Relaxed point defects in ScZrCo2Si2 (P-62m)

Each is one defect in a periodic cell, named by the atoms that it adds and removes. Nearby atoms may have rearranged, and its site needn't be the most stable one. Unless it was free, the lattice is the bulk crystal's, which may come from another functional.

One Sc vacancy (Co24Sc11Si24Zr12, net moment 1.2 μB), relaxed in r2SCAN:
71
Lattice="6.6329 0 -7.0863 -13.2657 0 0 0 11.4714 0" pbc="T T T"
Si -3.263 1.741 -5.514
Si -3.263 9.73 -5.514
Co -4.995 0 -5.299
Co 1.606 0 -5.297
Co -7.459 1.433 -5.288
Co -0.789 1.433 -5.25
Si 3.308 1.902 -5.311
Si -6.674 3.833 -5.32
Si 0.04 3.812 -5.32
Co -4.132 4.294 -5.315
Co 2.505 4.297 -5.275
Co -8.324 5.736 -5.265
Co -1.662 5.736 -5.304
Co -4.132 7.178 -5.315
Co 2.505 7.175 -5.275
Si -6.674 7.638 -5.32
Si 0.04 7.659 -5.32
Si 3.308 9.569 -5.311
Co -7.459 10.038 -5.288
Co -0.789 10.039 -5.25
Si -6.622 0 -3.566
Zr -2.71 0 -3.562
Zr -5.239 2.34 -3.606
Zr -1.983 3.358 -3.603
Si -3.32 5.736 -3.569
Zr -1.983 8.113 -3.603
Zr -5.239 9.131 -3.606
Zr -9.343 0 -3.524
Si 0.011 0 -3.52
Zr 1.393 2.34 -3.48
Zr -8.616 3.358 -3.483
Si -9.952 5.736 -3.517
Zr -6.033 5.736 -3.548
Zr 0.6 5.736 -3.539
Zr -8.616 8.113 -3.483
Zr 1.393 9.131 -3.48
Co -5.027 0 -1.789
Co 1.638 0 -1.787
Co -7.422 1.433 -1.836
Co -0.826 1.433 -1.798
Si -3.324 1.902 -1.775
Si -6.593 3.812 -1.766
Si -0.041 3.833 -1.767
Co -10.765 4.294 -1.771
Co -4.128 4.297 -1.811
Co -8.295 5.736 -1.783
Co -1.691 5.736 -1.821
Co -10.765 7.178 -1.771
Co -4.128 7.175 -1.811
Si -0.041 7.638 -1.767
Si -6.593 7.659 -1.766
Si -3.324 9.569 -1.775
Co -7.422 10.039 -1.836
Co -0.826 10.038 -1.798
Si -9.896 1.741 -1.573
Si -9.896 9.73 -1.573
Si -6.853 0 0
Sc -2.709 0 0
Si -0.013 0 0
Sc -5.295 2.284 0
Sc -11.957 2.361 0
Sc -8.564 3.424 0
Sc -1.986 3.394 0
Sc -12.672 5.736 0
Si -9.955 5.736 0
Sc -6.009 5.736 0
Si -3.316 5.736 0
Sc -8.564 8.047 0
Sc -1.986 8.077 0
Sc -11.957 9.111 0
Sc -5.295 9.187 0

One Zr vacancy (Co24Sc12Si24Zr11, net moment 0.9 μB), relaxed in r2SCAN:
71
Lattice="6.6329 0 -7.0863 -13.2657 0 0 0 11.4714 0" pbc="T T T"
Si -6.614 0 -7.07
Sc -2.694 0 -7.085
Sc -6.012 5.736 -7.081
Si -3.309 5.736 -7.06
Sc -5.232 2.333 -7.017
Sc -1.99 3.356 -7.021
Sc -1.99 8.116 -7.021
Sc -5.232 9.139 -7.017
Co -0.79 1.444 -5.352
Co -0.79 10.028 -5.352
Co -4.989 0 -5.304
Co 1.598 0 -5.258
Co -7.452 1.432 -5.294
Si 3.31 1.908 -5.348
Si -6.665 3.832 -5.344
Si 0.042 3.814 -5.345
Co -4.132 4.299 -5.266
Co 2.505 4.297 -5.306
Co -1.661 5.736 -5.278
Co 4.944 5.736 -5.318
Co -4.132 7.173 -5.266
Co 2.505 7.174 -5.306
Si -6.665 7.639 -5.344
Si 0.042 7.657 -5.345
Si 3.31 9.564 -5.348
Co -7.452 10.04 -5.294
Si -3.244 1.691 -5.118
Si -3.244 9.781 -5.118
Zr -9.346 0 -3.543
Si -6.627 0 -3.543
Si -0.26 0 -3.543
Zr 1.336 2.281 -3.543
Zr -5.3 2.365 -3.543
Zr -8.607 3.392 -3.543
Zr -1.927 3.4 -3.543
Zr -6.049 5.736 -3.543
Si -3.321 5.736 -3.543
Zr 0.611 5.736 -3.543
Si 3.31 5.736 -3.543
Zr -8.607 8.079 -3.543
Zr -1.927 8.072 -3.543
Zr -5.3 9.107 -3.543
Zr 1.336 9.19 -3.543
Si -3.244 1.691 -1.968
Si -3.244 9.781 -1.968
Co -4.989 0 -1.782
Co 1.598 0 -1.828
Co -7.452 1.432 -1.793
Co -10.76 4.297 -1.78
Co -4.132 4.299 -1.821
Co -8.322 5.736 -1.768
Co -1.661 5.736 -1.809
Co -10.76 7.174 -1.78
Co -4.132 7.173 -1.821
Co -7.452 10.04 -1.793
Co -0.79 1.444 -1.734
Si -9.955 1.908 -1.738
Si -6.665 3.832 -1.742
Si 0.042 3.814 -1.742
Si -6.665 7.639 -1.742
Si 0.042 7.657 -1.742
Si -9.955 9.564 -1.738
Co -0.79 10.028 -1.734
Sc -5.232 2.333 -0.069
Sc -1.99 3.356 -0.065
Sc -1.99 8.116 -0.065
Sc -5.232 9.139 -0.069
Si -6.614 0 -0.017
Sc -2.694 0 -0.001
Sc -6.012 5.736 -0.005
Si -3.309 5.736 -0.027

One Co vacancy (Co23Sc12Si24Zr12, net moment 1.1 μB), relaxed in r2SCAN:
71
Lattice="6.6329 0 -7.0863 -13.2657 0 0 0 11.4714 0" pbc="T T T"
Si -6.638 0.006 -7.079
Sc -1.987 3.405 -7.084
Sc 4.64 3.397 -7.072
Sc -6.033 5.74 -7.085
Sc 0.625 5.723 -7.079
Sc 4.675 8.089 -7.069
Sc 3.937 11.464 -7.077
Si 3.316 5.745 -6.996
Co -4.991 0.01 -5.29
Co 1.643 0.012 -5.295
Co -7.456 1.444 -5.282
Co -0.819 1.444 -5.301
Si -3.331 1.906 -5.34
Si 3.295 1.911 -5.327
Si -6.645 3.831 -5.33
Si -0.001 3.832 -5.333
Co -4.141 4.309 -5.311
Co 2.494 4.318 -5.262
Co -1.666 5.749 -5.342
Co -4.131 7.188 -5.332
Si -6.618 7.647 -5.32
Si 0.014 7.648 -5.339
Si -3.314 9.563 -5.348
Si 3.319 9.572 -5.316
Co -0.807 10.047 -5.311
Co -7.443 10.05 -5.272
Co -8.297 5.752 -5.236
Co 2.503 7.191 -5.246
Si -0.006 0.006 -3.551
Zr -1.979 3.392 -3.564
Si -3.327 5.732 -3.611
Zr -1.956 8.084 -3.558
Zr -2.704 11.454 -3.562
Zr -9.342 0.01 -3.536
Si -6.624 0.031 -3.534
Zr -5.252 2.394 -3.521
Zr 1.339 2.353 -3.534
Zr -8.625 3.394 -3.544
Zr -6.022 5.726 -3.549
Zr 0.587 5.742 -3.539
Si 3.291 5.741 -3.527
Zr -8.584 8.081 -3.527
Zr -5.269 9.144 -3.542
Zr 1.353 9.14 -3.538
Co 1.635 0.004 -1.789
Co -7.466 1.439 -1.794
Co -0.81 1.422 -1.797
Si -3.282 1.851 -1.769
Si -6.701 3.832 -1.765
Si -0.044 3.835 -1.752
Co -10.791 4.314 -1.786
Co -8.326 5.748 -1.794
Co -1.737 5.78 -1.788
Co -4.067 7.149 -1.791
Co -10.774 7.179 -1.792
Si -6.599 7.628 -1.753
Si -0.005 7.651 -1.753
Si -9.949 9.572 -1.751
Si -3.306 9.562 -1.755
Co -7.438 10.049 -1.794
Co -0.811 10.046 -1.795
Co -4.981 11.464 -1.797
Si -9.969 1.909 -1.748
Sc -9.322 0.007 -0.005
Si -6.618 0.028 -0.008
Sc -11.934 2.347 0
Sc -5.254 2.391 -0.031
Si -9.968 5.743 -0.007
Sc -8.587 8.071 -0.013
Sc -11.922 9.147 -0.001
Sc -5.274 9.151 0.001

One Si vacancy (Co24Sc12Si23Zr12, net moment 1.8 μB), relaxed in r2SCAN:
71
Lattice="6.6329 0 -7.0863 -13.2657 0 0 0 11.4714 0" pbc="T T T"
Si -3.338 1.924 -5.355
Si 3.376 1.868 -5.358
Si -3.338 9.548 -5.355
Si 3.376 9.603 -5.358
Co 1.699 0 -5.305
Co -0.799 1.442 -5.304
Si -6.574 3.798 -5.346
Si 0.024 3.836 -5.343
Co -4.12 4.3 -5.293
Co 2.536 4.305 -5.302
Co -8.282 5.736 -5.285
Co -1.661 5.736 -5.304
Co -4.12 7.171 -5.293
Co 2.536 7.166 -5.302
Si 0.024 7.636 -5.343
Si -6.574 7.673 -5.346
Co -0.799 10.03 -5.304
Co -4.945 0 -5.134
Co -7.433 1.462 -5.113
Co -7.433 10.01 -5.113
Zr -2.684 0 -3.571
Si 0.033 0 -3.597
Zr 1.396 2.348 -3.578
Zr -6.019 5.736 -3.554
Si -3.309 5.736 -3.553
Zr 1.396 9.123 -3.578
Zr -9.317 0 -3.516
Si -6.6 0 -3.489
Zr -5.237 2.348 -3.508
Zr -8.569 3.389 -3.537
Zr -1.936 3.389 -3.549
Si -9.942 5.736 -3.533
Zr 0.614 5.736 -3.533
Zr -8.569 8.082 -3.537
Zr -1.936 8.082 -3.549
Zr -5.237 9.123 -3.508
Co 1.688 0 -1.953
Co -0.8 1.462 -1.973
Co -0.8 10.01 -1.973
Co -4.934 0 -1.782
Co -7.432 1.442 -1.783
Co -10.753 4.3 -1.793
Co -4.097 4.305 -1.785
Co -8.294 5.736 -1.782
Co -1.649 5.736 -1.801
Co -10.753 7.171 -1.793
Co -4.097 7.166 -1.785
Co -7.432 10.03 -1.783
Si -9.971 1.924 -1.732
Si -3.257 1.868 -1.729
Si -6.609 3.836 -1.743
Si 0.058 3.798 -1.741
Si -6.609 7.636 -1.743
Si 0.058 7.673 -1.741
Si -9.971 9.548 -1.732
Si -3.257 9.603 -1.729
Sc -9.317 0 0
Si -6.61 0 0
Sc -2.251 0 0
Sc -12.087 1.997 0
Sc -5.241 2.325 0
Sc -8.591 3.401 0
Sc -1.925 3.402 0
Sc -12.622 5.736 0
Si -9.939 5.736 0
Sc -5.984 5.736 0
Si -3.281 5.736 0
Sc -8.591 8.071 0
Sc -1.925 8.069 0
Sc -5.241 9.146 0
Sc -12.087 9.475 0
